Relaxed structures from a DFT study of the reaction Ta-O + HF → Ta-F + H-O of one molecule with one Ta-O bond in amorphous Ta2O5

They can include metastable forms, forms that only their symmetry keeps from distorting, and reference structures, such as a clean host or a free molecule. Many lattices were held, and may come from another functional. Learned potentials proposed many of the starting structures, and made any amorphous part.

A cell of the film with the gas or its products, at a minimum along the reaction's path (1 F, 1 H, 75 O and 30 Ta atoms), relaxed in r2SCAN+rVV10:
107
Lattice="10.9757 0.3254 0.1783 0.3258 10.6961 0.3065 0.1779 0.3026 11.4036" pbc="T T T"
O 10.616 2.36 0.359
O 1.132 4.427 0.413
O 1.617 10.454 0.387
O 7.228 2.18 0.537
Ta 4.327 5.992 0.755
O 10.395 6.832 1.114
O 6.683 10.211 1.324
O 3.398 4.558 1.405
O 2.318 7.104 1.409
O 7.603 7.585 1.433
Ta 0.428 0.624 1.545
O 9.307 0.894 1.631
O 4.747 1.581 1.686
O 7.997 5.09 1.734
O 1.638 2.018 1.767
Ta 6.059 8.58 1.909
O 4.146 8.995 2.085
F 10.721 9.407 2.123
Ta 1.795 3.843 2.222
O 5.166 6.505 2.495
Ta 2.511 8.405 2.861
H 10.135 9.357 2.921
O 11.057 4.83 2.965
O 1.868 10.127 3.001
O 6.833 1.101 3.438
O 3.374 3.078 3.373
Ta 8.688 1.076 3.473
Ta 5.113 2.043 3.492
O 6.147 3.634 3.453
Ta 7.855 4.614 3.484
O 10.767 1.303 3.6
O 8.773 3.015 3.557
O 0.843 7.434 3.612
O 2.157 5.112 3.782
O 6.191 8.63 3.842
O 9.231 9.818 4.145
Ta 0.284 5.812 4.238
O 9.238 5.916 4.253
O 3.438 7.731 4.327
Ta 5.004 6.588 4.56
O 1.271 2.684 4.659
O 6.87 5.912 4.712
O 5.067 10.924 4.923
Ta 2.784 3.762 5.2
Ta 0.314 1.091 5.34
O 4.397 2.468 5.336
O 9.154 1.046 5.41
O 4.165 5.17 5.384
Ta 6.123 9.348 5.67
O 2.112 0.564 5.894
O 1.041 5.056 5.93
O 10.328 7.169 6.041
O 7.974 8.291 5.974
O 8.532 4.316 6.109
Ta 8.434 6.321 6.148
O 5.363 7.634 6.068
Ta 9.419 9.796 6.124
O 11.26 10.117 6.123
Ta 3.875 0.887 6.433
O 7.392 10.608 6.427
O 10.658 2.51 6.877
O 2.894 3.064 7.051
O 4.876 9.835 7.112
O 6.994 6.234 7.43
O 8.213 2.079 7.574
Ta 0.372 6.072 7.59
O 2.346 6.515 7.559
O 5.384 1.616 7.671
Ta 9.331 3.657 7.775
O 9.427 5.801 7.821
Ta 7.038 0.741 8.032
O 9.152 10.162 8.118
O 10.941 8.201 8.246
O 3.17 0.903 8.362
O 11.199 4.458 8.479
O 4.736 4.59 8.463
Ta 3.489 2.816 8.919
O 7.67 4.106 8.898
Ta 3.465 5.997 8.912
O 0.742 10.552 8.86
O 5.025 7.165 8.973
O 6.711 9.618 9.004
Ta 6.524 5.503 9.098
O 2.519 4.365 9.537
O 3.299 9.232 9.539
O 9.799 2.835 9.618
Ta 10.307 9.448 9.575
O 0.746 6.052 9.68
O 1.822 2.144 9.84
O 7.235 1.204 9.91
Ta 5.172 9.045 9.853
Ta 2.191 10.76 9.917
O 4.739 2.566 10.327
Ta 0.396 3.851 10.263
O 7.57 6.498 10.294
O 9.323 8.202 10.512
O 0.922 8.609 10.582
O 3.144 6.651 10.692
O 5.098 10.673 10.862
O 9.803 10.856 10.884
O 9.792 5.087 10.97
O 5.48 5.327 10.969
Ta 9.022 1.866 11.105
Ta 5.817 1.424 11.439
Ta 1.181 6.939 11.365
O 5.434 8.088 11.526
Ta 8.835 6.683 11.712

A cell of the film with the gas or its products, at a minimum along the reaction's path (1 F, 1 H, 75 O and 30 Ta atoms), relaxed in r2SCAN+rVV10:
107
Lattice="10.9757 0.3254 0.1783 0.3258 10.6961 0.3065 0.1779 0.3026 11.4036" pbc="T T T"
O 10.609 2.314 0.368
O 1.113 4.468 0.395
O 1.818 10.571 0.387
O 7.227 2.118 0.578
Ta 4.409 5.968 0.743
O 10.422 6.898 1.084
O 6.695 10.196 1.313
O 2.223 7.231 1.423
O 7.677 7.61 1.4
O 3.367 4.658 1.472
Ta 0.496 0.564 1.578
O 9.361 0.765 1.624
O 4.707 1.546 1.677
O 1.602 2.096 1.74
O 8.015 5.088 1.669
Ta 6.122 8.546 1.893
O 4.181 9.03 2.009
F 0.451 9.217 1.965
Ta 1.768 3.878 2.215
O 5.243 6.53 2.466
Ta 2.537 8.623 2.768
O 10.998 4.825 2.958
O 2.171 10.418 3.133
O 6.816 1.113 3.427
O 3.346 3.11 3.368
O 6.098 3.63 3.382
Ta 7.802 4.585 3.41
Ta 8.685 1.011 3.451
Ta 5.087 2.019 3.468
O 8.716 2.991 3.506
O 10.745 1.277 3.599
H 10.936 8.434 3.603
O 0.709 7.522 3.668
O 2.066 5.152 3.821
O 6.182 8.633 3.831
O 3.373 7.705 4.169
O 9.11 9.806 4.228
O 9.201 5.835 4.27
Ta 11.176 6.061 4.448
Ta 4.963 6.608 4.516
O 1.241 2.686 4.648
O 6.835 5.901 4.677
O 5.049 10.916 4.917
Ta 2.768 3.752 5.192
O 4.363 2.455 5.316
O 4.137 5.165 5.31
Ta 0.275 1.116 5.351
O 9.134 1.074 5.406
Ta 6.11 9.348 5.667
O 2.074 0.579 5.922
O 0.872 4.97 5.933
O 10.262 7.168 6.006
O 5.285 7.647 6.028
O 7.912 8.286 6.03
Ta 9.38 9.807 6.149
O 11.226 10.14 6.107
O 8.48 4.313 6.168
Ta 8.361 6.3 6.159
Ta 3.847 0.878 6.427
O 7.359 10.628 6.439
O 10.629 2.554 6.897
O 2.871 3.068 7.042
O 4.859 9.831 7.105
O 6.92 6.215 7.428
O 2.351 6.406 7.374
O 8.182 2.099 7.603
Ta 0.352 6.099 7.58
O 5.345 1.643 7.668
Ta 9.306 3.684 7.823
O 9.401 5.832 7.83
Ta 7.005 0.765 8.029
O 9.113 10.206 8.136
O 10.926 8.255 8.155
O 3.166 0.882 8.368
O 4.616 4.614 8.536
O 11.169 4.526 8.572
O 0.718 10.596 8.835
Ta 3.474 2.808 8.911
O 7.614 4.132 8.906
Ta 3.267 6.017 8.939
O 4.925 7.117 8.997
O 6.69 9.609 8.985
Ta 6.437 5.507 9.111
O 1.108 6.282 9.533
O 3.299 9.197 9.493
Ta 10.323 9.488 9.523
O 2.475 4.315 9.603
O 9.74 2.838 9.665
O 1.769 2.125 9.781
Ta 5.17 9.005 9.832
O 7.196 1.2 9.917
Ta 2.189 10.717 9.905
O 4.697 2.528 10.333
Ta 0.447 3.754 10.314
O 7.535 6.526 10.271
O 9.422 8.135 10.414
O 0.959 8.762 10.579
O 3.191 6.665 10.785
O 9.899 5.182 10.898
O 5.091 10.629 10.856
O 9.743 10.806 10.87
O 5.555 5.222 11.044
Ta 9.006 1.812 11.138
Ta 5.791 1.382 11.43
Ta 1.215 7.069 11.368
O 5.485 8.062 11.515
Ta 8.87 6.68 11.638

A cell of the film after the reaction (1 F, 1 H, 75 O and 30 Ta atoms), relaxed in r2SCAN+rVV10:
107
Lattice="10.9757 0.3254 0.1783 0.3258 10.6961 0.3065 0.1779 0.3026 11.4036" pbc="T T T"
O 10.608 2.309 0.362
O 1.091 4.482 0.405
O 1.813 10.578 0.369
O 7.229 2.118 0.562
Ta 4.422 5.95 0.737
O 10.373 6.898 1.086
O 6.683 10.195 1.317
O 7.648 7.598 1.384
O 3.364 4.644 1.458
O 2.122 7.17 1.52
Ta 0.501 0.555 1.573
O 9.367 0.757 1.629
O 4.719 1.568 1.664
O 8.028 5.082 1.694
O 1.563 2.123 1.759
Ta 6.101 8.541 1.882
O 4.155 8.984 1.944
F 0.497 9.211 1.996
Ta 1.762 3.904 2.223
O 5.246 6.508 2.46
Ta 2.523 8.627 2.77
O 11.019 4.936 2.959
O 2.213 10.44 3.115
O 6.823 1.137 3.417
O 3.345 3.118 3.366
O 6.114 3.641 3.398
Ta 7.83 4.583 3.439
Ta 8.693 0.998 3.46
Ta 5.1 2.029 3.459
O 8.738 2.985 3.533
O 10.752 1.254 3.596
O 2.081 5.161 3.846
O 6.169 8.629 3.816
O 0.866 7.651 3.962
O 3.446 7.75 4.156
O 9.009 9.804 4.23
O 9.22 5.858 4.304
Ta 11.198 6.148 4.465
Ta 4.972 6.6 4.515
O 1.236 2.674 4.657
O 6.848 5.905 4.681
H 0.624 8.324 4.656
O 5.053 10.925 4.905
Ta 2.777 3.751 5.183
Ta 0.29 1.094 5.338
O 4.361 2.455 5.309
O 4.142 5.163 5.329
O 9.17 1.027 5.415
Ta 6.1 9.342 5.651
O 2.066 0.541 5.926
O 0.803 4.997 5.927
O 10.23 7.256 6.035
O 5.295 7.638 6.028
O 7.879 8.27 6.03
O 11.233 10.03 5.971
Ta 9.366 9.744 6.125
O 8.474 4.303 6.163
Ta 8.361 6.301 6.163
Ta 3.848 0.874 6.417
O 7.357 10.612 6.429
O 10.638 2.529 6.888
O 2.864 3.064 7.035
O 4.844 9.824 7.085
O 6.91 6.201 7.424
O 2.339 6.374 7.395
O 5.36 1.616 7.642
O 8.198 2.07 7.594
Ta 0.339 6.101 7.611
Ta 9.308 3.658 7.803
O 9.401 5.824 7.824
Ta 7.013 0.738 8.015
O 9.124 10.165 8.111
O 10.971 8.254 8.189
O 3.171 0.88 8.36
O 4.595 4.608 8.535
O 11.168 4.51 8.568
O 0.715 10.576 8.825
Ta 3.461 2.809 8.907
O 7.604 4.108 8.881
Ta 3.251 6.015 8.971
O 4.91 7.102 8.998
O 6.682 9.59 8.969
Ta 6.426 5.479 9.095
O 3.291 9.191 9.484
Ta 10.313 9.474 9.539
O 2.478 4.308 9.638
O 1.087 6.247 9.559
O 9.734 2.831 9.659
O 1.757 2.122 9.761
Ta 5.163 8.993 9.825
O 7.196 1.179 9.909
Ta 2.187 10.717 9.889
O 4.696 2.507 10.31
Ta 0.436 3.758 10.314
O 7.52 6.493 10.261
O 9.391 8.122 10.404
O 0.943 8.736 10.598
O 3.178 6.693 10.82
O 5.094 10.615 10.849
O 9.88 5.166 10.898
O 9.746 10.801 10.872
O 5.543 5.192 11.032
Ta 9.01 1.81 11.136
Ta 5.796 1.374 11.417
Ta 1.183 7.048 11.405
O 5.494 8.036 11.492
Ta 8.841 6.665 11.638

A cell of the film with the gas or its products, at a minimum along the reaction's path (1 F, 1 H, 75 O and 30 Ta atoms), relaxed in r2SCAN+rVV10:
107
Lattice="11.4141 -0.3485 -0.2164 -0.3485 11.3218 0.1298 -0.2164 0.1297 11.1286" pbc="T T T"
O 3.315 2.245 0
O 9.539 10.36 0
O 10.331 6.475 0.139
O 8.604 4.295 0.248
Ta 0.306 0.048 0.544
Ta 8.541 0.552 0.547
Ta 4.985 10.017 0.523
O 6.104 5.5 0.684
O 6.832 10.722 1.039
O -0.117 3.698 1.142
Ta 6.879 3.799 1.307
Ta 10.322 4.914 1.309
O 7.785 2.047 1.362
O 8.625 8.281 1.439
O 10.282 0.758 1.497
O 5.183 3.019 1.531
O 5.054 8.582 1.82
O 1.473 1.675 1.928
Ta 3.336 2.565 1.918
O 4.248 11.197 1.952
O 2.741 4.29 2.133
O 0.551 10.45 2.234
O 0.551 5.91 2.251
Ta -0.08 2.521 2.757
O 9.853 3.522 2.797
O 9.244 5.938 2.786
O 2.136 7.951 2.837
Ta 2.352 6.036 2.922
O 7.212 4.309 3.026
O 4.242 6.352 3.045
O 10.825 8.017 2.994
Ta 8.982 7.906 3.326
O 3.756 1.804 3.563
Ta 5.278 7.931 3.551
O 7.072 7.475 3.716
Ta 1.083 9.307 3.659
Ta 4.588 -0.007 3.751
O 8.751 9.828 3.876
O 10.61 1.022 4
O 2.574 10.4 4.022
O 0.84 3.419 4.148
O 5.355 9.792 4.073
Ta 8.818 4.515 4.198
O 6.251 1.058 4.28
O 2.002 5.738 4.731
O 8.409 2.84 4.948
O 10.522 4.842 5.111
O -0.107 10.136 5.064
Ta 9.658 10.884 5.1
O 4.158 7.866 5.217
O 9.497 7.561 5.256
O 7.856 5.458 5.549
O 1.3 8.146 5.614
Ta 7.004 1.868 5.724
O 4.233 0.036 5.814
Ta 0.746 4.36 5.859
O 8.624 0.525 6.047
O 5.64 3.12 6.149
F 1.247 0.86 6.206
O 2.457 3.197 6.229
Ta 2.897 6.963 6.216
H 1.752 1.673 6.252
O 4.079 5.391 6.283
Ta -0.288 8.822 6.692
Ta 8.608 6.607 6.847
O 9.855 9.864 6.779
Ta 4.047 3.666 7.03
O 7.353 7.891 7.125
O -0.092 3.366 7.166
O 1.495 5.65 7.19
O 6.498 0.679 7.265
O 10.37 7.031 7.51
O 7.969 2.628 7.727
Ta 4.377 11.21 7.654
O 5.174 9.503 7.874
O 3.099 7.362 8.031
Ta 8.513 0.674 8.087
O 4.236 1.811 8.114
O 0.794 9.349 8.1
O 10.31 0.969 8.204
O 8.196 5.334 8.291
O 1.768 2.037 8.707
O 3.843 4.55 8.743
O 7.664 10.286 8.727
O 2.74 10.752 8.675
Ta 6.593 8.647 8.837
Ta 0.081 2.853 9.072
O 5.833 6.79 9.098
Ta 2.098 6.018 9.206
Ta 8.136 3.766 9.289
O 9.958 3.54 9.466
O 1.045 4.514 9.565
O 8.368 8.011 9.646
Ta 3.148 1.206 9.705
O 8.14 1.451 9.94
O 1.224 7.505 9.925
Ta 1.613 9.441 9.853
O 6.256 3.841 9.982
Ta 5.106 5.466 10.119
O 4.845 0.26 10.189
O 5.897 9.064 10.502
O -0.012 1.748 10.641
O 3.356 6.026 10.666
O 1.5 11.297 10.777
O 3.182 9.246 10.868
O -0.126 9.569 10.876
Ta 9.478 8.355 11.035

A cell of the film with the gas or its products, at a minimum along the reaction's path (1 F, 1 H, 75 O and 30 Ta atoms), relaxed in r2SCAN+rVV10:
107
Lattice="11.4141 -0.3485 -0.2164 -0.3485 11.3218 0.1298 -0.2164 0.1297 11.1286" pbc="T T T"
Ta 9.684 8.236 -0.083
O 9.547 10.375 -0.014
O 10.311 6.48 0.151
O 8.605 4.273 0.256
Ta 0.316 0.034 0.549
Ta 4.966 10.014 0.513
Ta 8.534 0.562 0.559
O 6.147 5.512 0.683
O 6.818 10.724 1.01
O -0.099 3.725 1.141
Ta 6.898 3.803 1.325
Ta 10.336 4.933 1.332
O 7.779 2.035 1.404
O 5.176 3.029 1.423
O 10.296 0.775 1.467
O 8.647 8.321 1.473
O 4.589 -0.112 1.802
Ta 3.342 2.572 1.847
O 5.054 8.585 1.809
O 1.492 1.668 1.93
O 2.748 4.291 2.103
O 0.539 10.434 2.232
O 0.563 5.925 2.27
Ta -0.059 2.53 2.748
O 9.863 3.526 2.793
O 9.247 5.95 2.804
Ta 2.375 6.025 2.932
O 2.161 7.943 2.853
O 7.213 4.301 3.042
O 4.262 6.352 3.044
O 10.841 8.015 3.02
Ta 8.995 7.959 3.367
O 3.793 1.839 3.498
Ta 5.284 7.945 3.548
Ta 4.589 0.021 3.731
O 7.083 7.512 3.73
Ta 1.1 9.295 3.669
O 10.619 1.016 3.952
O 5.346 9.81 4.047
O 8.845 9.838 3.994
O 2.57 10.429 3.993
O 0.853 3.417 4.147
Ta 8.858 4.532 4.209
O 6.269 1.051 4.278
O 2.041 5.72 4.741
O 8.435 2.838 4.933
O 10.551 4.818 5.116
O -0.042 10.112 5.105
O 4.162 7.887 5.208
Ta 9.78 10.931 5.199
O 9.516 7.51 5.268
O 7.858 5.429 5.571
O 1.323 8.117 5.609
Ta 7.035 1.871 5.709
O 4.215 0.05 5.792
Ta 0.79 4.323 5.882
O 8.679 0.545 6.087
O 5.67 3.118 6.123
O 2.502 3.268 6.232
Ta 2.922 6.964 6.219
O 4.141 5.43 6.287
F 0.605 0.861 6.417
Ta -0.286 8.758 6.697
O 9.847 9.77 6.807
Ta 8.606 6.583 6.862
Ta 4.091 3.695 7.015
O 7.363 7.884 7.126
O -0.076 3.393 7.216
O 1.516 5.66 7.198
O 6.491 0.688 7.254
H 1.036 1.177 7.276
O 10.374 6.972 7.526
Ta 4.374 11.207 7.625
O 7.965 2.64 7.738
O 5.182 9.506 7.827
O 3.117 7.365 8.043
Ta 8.495 0.691 8.113
O 4.198 1.82 8.101
O 0.798 9.306 8.1
O 10.279 0.979 8.29
O 8.186 5.337 8.322
O 1.607 1.741 8.513
O 2.746 10.708 8.641
O 3.872 4.566 8.737
O 7.648 10.299 8.74
Ta 6.589 8.655 8.818
Ta 0.085 2.874 9.13
O 5.838 6.799 9.098
Ta 2.134 6.016 9.198
Ta 8.126 3.764 9.307
O 9.969 3.542 9.466
Ta 3.097 1.192 9.643
O 1.153 4.436 9.564
O 8.348 8.023 9.663
O 1.219 7.466 9.931
Ta 1.611 9.412 9.851
O 8.114 1.485 9.967
O 6.256 3.847 9.964
Ta 5.126 5.476 10.128
O 4.76 0.266 10.189
O 5.865 9.082 10.47
O 0.082 1.778 10.681
O 3.376 6.033 10.67
O 1.497 11.256 10.767
O 3.174 9.217 10.867
O -0.133 9.543 10.874
O 3.002 2.405 11.029

A cell of the film after the reaction (1 F, 1 H, 75 O and 30 Ta atoms), relaxed in r2SCAN+rVV10:
107
Lattice="11.4141 -0.3485 -0.2164 -0.3485 11.3218 0.1298 -0.2164 0.1297 11.1286" pbc="T T T"
O 9.533 10.411 -0.053
O 3.342 2.247 -0.01
O 10.352 6.533 0.157
O 8.582 4.332 0.277
Ta 0.307 0.082 0.508
Ta 4.963 10.054 0.518
Ta 8.526 0.574 0.6
O 6.063 5.507 0.73
O 11.269 3.386 0.909
O 6.822 10.738 1.087
Ta 10.341 4.988 1.343
O 7.808 2.074 1.427
Ta 6.881 3.83 1.364
O 10.312 0.757 1.45
O 8.792 8.392 1.52
O 5.201 2.999 1.592
O 4.595 -0.064 1.819
O 5.032 8.605 1.824
O 1.466 1.637 1.915
Ta 3.359 2.497 1.922
O 2.758 4.231 2.12
O 0.6 10.347 2.125
O 0.594 5.907 2.267
Ta -0.092 2.559 2.711
O 2.23 7.898 2.689
O 9.859 3.577 2.799
O 9.286 5.999 2.799
Ta 2.432 5.97 2.896
O 7.232 4.381 3.056
O 4.307 6.327 3.055
O 10.909 8.008 3.22
Ta 9.012 8.064 3.434
Ta 5.309 7.947 3.54
Ta 1.189 9.218 3.516
O 3.736 1.776 3.594
O 7.125 7.542 3.72
Ta 4.627 -0.004 3.765
O 10.43 1.113 3.862
O 2.644 10.339 3.997
O 0.846 3.378 4.137
O 5.416 9.81 4.067
O 8.993 9.863 4.057
Ta 8.883 4.607 4.207
O 6.266 1.081 4.316
O 2.074 5.704 4.705
O 8.421 2.907 4.938
O 10.591 4.86 5.081
O 0.218 10.318 5.07
Ta 10.144 -0.176 5.175
O 4.165 7.887 5.176
O 9.505 7.478 5.303
H 0.89 10.902 5.475
O 7.872 5.432 5.628
O 1.327 8.095 5.571
Ta 7.032 1.944 5.729
O 4.21 0.033 5.81
Ta 0.802 4.321 5.849
O 8.661 0.615 6.12
O 5.643 3.155 6.133
O 2.5 3.267 6.213
Ta 2.935 6.955 6.207
F 0.235 0.954 6.308
O 4.146 5.429 6.311
Ta -0.268 8.682 6.671
O 9.894 9.711 6.684
Ta 8.59 6.595 6.911
Ta 4.061 3.689 7.046
O 6.496 0.7 7.247
O -0.122 3.438 7.18
O 1.521 5.665 7.17
O 7.332 7.888 7.151
O 10.388 6.971 7.559
Ta 4.383 11.235 7.646
O 7.907 2.683 7.78
O 5.158 9.521 7.884
O 3.104 7.383 8.021
O 0.825 9.304 8.036
O 4.248 1.835 8.108
Ta 8.434 0.737 8.18
O 10.231 1.015 8.284
O 8.171 5.38 8.384
O 2.723 10.778 8.637
O 1.755 2.068 8.678
O 7.646 10.306 8.716
O 3.822 4.58 8.761
Ta 6.572 8.661 8.851
Ta 0.062 2.893 9.055
O 5.802 6.82 9.15
Ta 2.097 6.034 9.191
Ta 8.111 3.806 9.364
O 9.934 3.539 9.495
O 1.02 4.549 9.555
Ta 3.125 1.234 9.674
O 8.333 8.031 9.683
Ta 1.619 9.456 9.808
O 1.227 7.528 9.909
O 8.068 1.494 10.007
O 6.218 3.861 10.019
O 4.834 0.266 10.166
Ta 5.076 5.482 10.158
O 5.898 9.116 10.518
O 0.042 1.784 10.633
O 3.321 6.036 10.69
O 1.506 11.309 10.741
O -0.145 9.606 10.776
O 3.174 9.271 10.853
Ta 9.496 8.412 11.021

A cell of the film after the reaction (1 F, 1 H, 75 O and 30 Ta atoms), relaxed in r2SCAN+rVV10:
107
Lattice="11.6248 -0.4066 0.183 -0.3969 11.5827 -0.0749 0.1841 -0.0758 10.8159" pbc="T T T"
O 0.25 11.486 0.104
O 0.941 2.973 0.307
O 11.069 4.845 0.436
O 0.46 7.645 0.416
O 4.334 -0.041 0.464
Ta 4.878 7.567 0.534
O 7.224 3.98 0.588
O 4.359 3.815 0.682
O 9.657 9.279 0.782
O 5.654 5.933 1.132
O 3.042 7.41 1.209
Ta 10.197 11.149 1.179
Ta 10.254 7.64 1.295
O 3.044 1.984 1.492
O 9.334 3.535 1.496
O 2.119 10.019 1.614
Ta 11.249 3.139 1.655
O 10.764 1.358 1.971
F 2.513 4.57 2.15
O 9.028 6.392 2.112
Ta 1.584 8.248 2.134
Ta 3.438 0.027 2.236
O 5.273 8.414 2.176
O 5.818 2.688 2.43
Ta 7.567 3.254 2.423
O 7.083 10.856 2.45
Ta 3.984 3.241 2.725
O 11.297 8.259 2.719
H 5.238 5.456 2.789
O 1.201 6.547 3.05
O 9.713 10.698 2.98
O 4.36 10.71 3.136
O 0.144 4.025 3.156
O 8.316 1.806 3.377
Ta 5.976 9.65 3.406
O 1.988 0.384 3.461
O 7.64 4.696 3.517
O 4.808 4.957 3.535
O 7.602 8.337 3.509
O 4.141 1.543 3.699
Ta 8.697 0.035 3.918
Ta 8.093 6.605 3.931
O 1.893 8.908 3.99
O 2.676 3.402 4.244
Ta 1.495 5.109 4.164
O 6.979 10.759 4.93
Ta 2.666 1.369 5.049
O 2.963 5.961 5.048
O 6.552 6.41 5.073
O 9.52 6.55 5.081
O 5.456 8.892 5.15
O 9.843 0.498 5.334
O 0.935 1.979 5.532
O 0.243 5.447 5.53
Ta 4.8 5.856 5.584
Ta 1.268 9.569 5.6
O 2.205 11.229 5.824
O 11.265 10.318 6.116
O 8.585 9.173 6.294
O 3.948 1.937 6.425
O 11.422 7.896 6.403
O 5.043 4.313 6.475
Ta 6.651 9.458 6.576
Ta 11.133 0.784 6.711
O 7.049 2.389 6.701
Ta 10.522 6.001 6.741
O 2.413 8.734 6.795
O 9.141 4.73 6.989
O 4.444 6.99 7.081
O 10.145 2.285 7.245
Ta 10.128 9.202 7.412
O 7.104 11.026 7.49
Ta 5.312 2.589 7.577
O 4.952 9.739 7.704
Ta 8.473 3.08 7.822
O 6.887 7.928 7.83
O 9.562 7.298 7.88
O 9.679 11.175 7.863
O 0.824 0.956 8.008
O -0.021 5.995 8.202
Ta 3.635 8.296 8.179
O 0.057 9.921 8.528
O 5.333 0.963 8.609
O 6.729 3.716 8.729
O 2.794 10.375 8.886
O 8.331 1.563 9.032
O 4.365 3.505 9.104
O 2.259 7.37 9.13
O 8.877 9.331 9.113
Ta 1.156 11.329 9.141
Ta 8.502 -0.274 9.193
Ta 7.986 7.599 9.311
O 9.464 3.838 9.43
Ta 4.698 10.921 9.511
O 2.787 1.372 9.645
O 4.913 6.225 9.687
O 7.603 5.724 9.845
Ta 0.973 6.131 9.765
O 2.143 4.719 9.856
O 4.436 8.838 9.97
O 6.507 10.754 10.031
Ta 5.79 4.674 10.239
O 9.731 6.742 10.402
Ta 2.956 2.965 10.517
O 6.886 8.107 10.701
O 9.536 0.044 10.854
Ta 9.139 4.867 10.854

A cell of the film after the reaction (1 F, 1 H, 75 O and 30 Ta atoms), relaxed in r2SCAN+rVV10:
107
Lattice="10.9757 0.3254 0.1783 0.3258 10.6961 0.3065 0.1779 0.3026 11.4036" pbc="T T T"
Ta 8.634 6.436 0.328
O 1.14 4.537 0.445
O 1.508 10.53 0.4
O 7.243 2.143 0.489
O 10.594 2.509 0.56
Ta 4.308 6.054 0.719
O 10.375 6.958 1.131
O 6.603 10.233 1.256
O 3.408 4.611 1.392
O 2.321 7.124 1.387
O 7.542 7.619 1.442
O 9.395 0.725 1.65
Ta 0.467 0.751 1.603
O 4.768 1.599 1.717
O 7.965 5.122 1.737
O 1.751 2.071 1.807
Ta 6.001 8.621 1.895
O 4.077 9.067 2.12
Ta 1.832 3.915 2.246
O 5.111 6.556 2.476
Ta 2.476 8.376 2.865
O 11.048 4.849 2.963
O 1.612 10.014 2.957
O 3.396 3.172 3.393
Ta 8.672 0.991 3.512
O 6.819 1.084 3.456
Ta 5.084 2.036 3.502
O 8.71 2.964 3.504
O 6.118 3.624 3.459
Ta 7.818 4.574 3.465
O 0.743 7.453 3.496
O 10.736 1.405 3.628
O 2.118 5.166 3.813
O 6.142 8.634 3.837
O 9.117 9.772 4.217
O 9.209 5.83 4.316
O 3.37 7.695 4.341
Ta 11.198 6.175 4.385
Ta 4.979 6.578 4.557
O 1.293 2.662 4.684
O 6.831 5.866 4.715
O 5.01 10.902 4.946
Ta 2.713 3.791 5.242
O 9.143 0.998 5.443
Ta 0.236 1.066 5.355
O 4.26 2.425 5.371
O 4.162 5.164 5.389
Ta 6.065 9.331 5.666
O 2.038 0.476 5.859
O 0.929 5.142 5.924
O 7.872 8.178 5.949
O 10.244 7.324 6.023
O 5.274 7.638 6.077
Ta 9.419 9.619 6.094
O 11.243 10.084 6.094
O 8.561 4.257 6.228
Ta 8.387 6.285 6.169
Ta 3.738 0.859 6.438
F 6.814 2.138 6.417
O 7.402 10.453 6.413
O 10.722 2.571 6.871
O 2.749 3.192 7.095
O 4.874 9.893 7.188
H 5.466 2.621 7.274
O 6.922 6.163 7.411
Ta 0.324 6.164 7.591
O 2.313 6.539 7.57
O 5.04 1.929 7.829
Ta 9.406 3.658 7.845
O 9.403 5.893 7.847
Ta 7.173 0.839 7.886
O 8.667 1.876 7.986
O 9.065 10.098 8.088
O 3.006 0.919 8.34
O 10.915 8.289 8.252
O 11.179 4.535 8.497
O 4.723 4.604 8.483
O 7.654 4.061 8.879
Ta 3.474 6.031 8.893
O 0.654 10.615 8.869
Ta 3.375 2.83 8.954
O 5.027 7.21 8.965
O 6.658 9.784 9.002
Ta 6.529 5.479 9.112
O 3.241 9.248 9.507
O 2.471 4.441 9.55
Ta 10.233 9.519 9.583
O 6.865 1.324 9.737
O 0.68 6.129 9.693
O 9.878 2.987 9.796
Ta 5.139 9.108 9.787
O 1.714 2.185 9.871
Ta 2.109 10.74 9.937
Ta 0.411 3.951 10.3
O 7.586 6.502 10.28
O 4.524 2.644 10.464
O 9.278 8.273 10.54
O 0.884 8.709 10.591
O 3.116 6.702 10.659
O 4.942 10.717 10.846
O 9.614 10.976 10.787
O 9.802 5.186 11.039
O 5.471 5.371 10.953
Ta 9.098 1.949 11.237
Ta 5.729 1.435 11.337
Ta 1.148 7.004 11.359
O 5.386 8.164 11.501
